Relaxed crystal structures

Ti3Si (Pm-3n), relaxed in r2SCAN:
{"group": "Pm-3n", "cell": {"a": 4.994}, "sites": [["Ti", "6c", 0.25, 0, 0.5], ["Si", "2a", 0, 0, 0]]}

Ti3Si (I-42m), relaxed in r2SCAN:
{"group": "I-42m", "cell": {"a": 10.076, "c": 5.103}, "sites": [["Ti", "8i", 0.0935, 0.0935, 0.2188], ["Ti", "8f", 0.3538, 0, 0], ["Ti", "8i", 0.2089, 0.2089, 0.759], ["Si", "8g", 0.289, 0, 0.5]]}

Ti7Si (Im-3m), relaxed in r2SCAN:
{"group": "Im-3m", "cell": {"a": 6.439}, "sites": [["Ti", "8c", 0.25, 0.25, 0.25], ["Ti", "6b", 0, 0.5, 0.5], ["Si", "2a", 0, 0, 0]]}
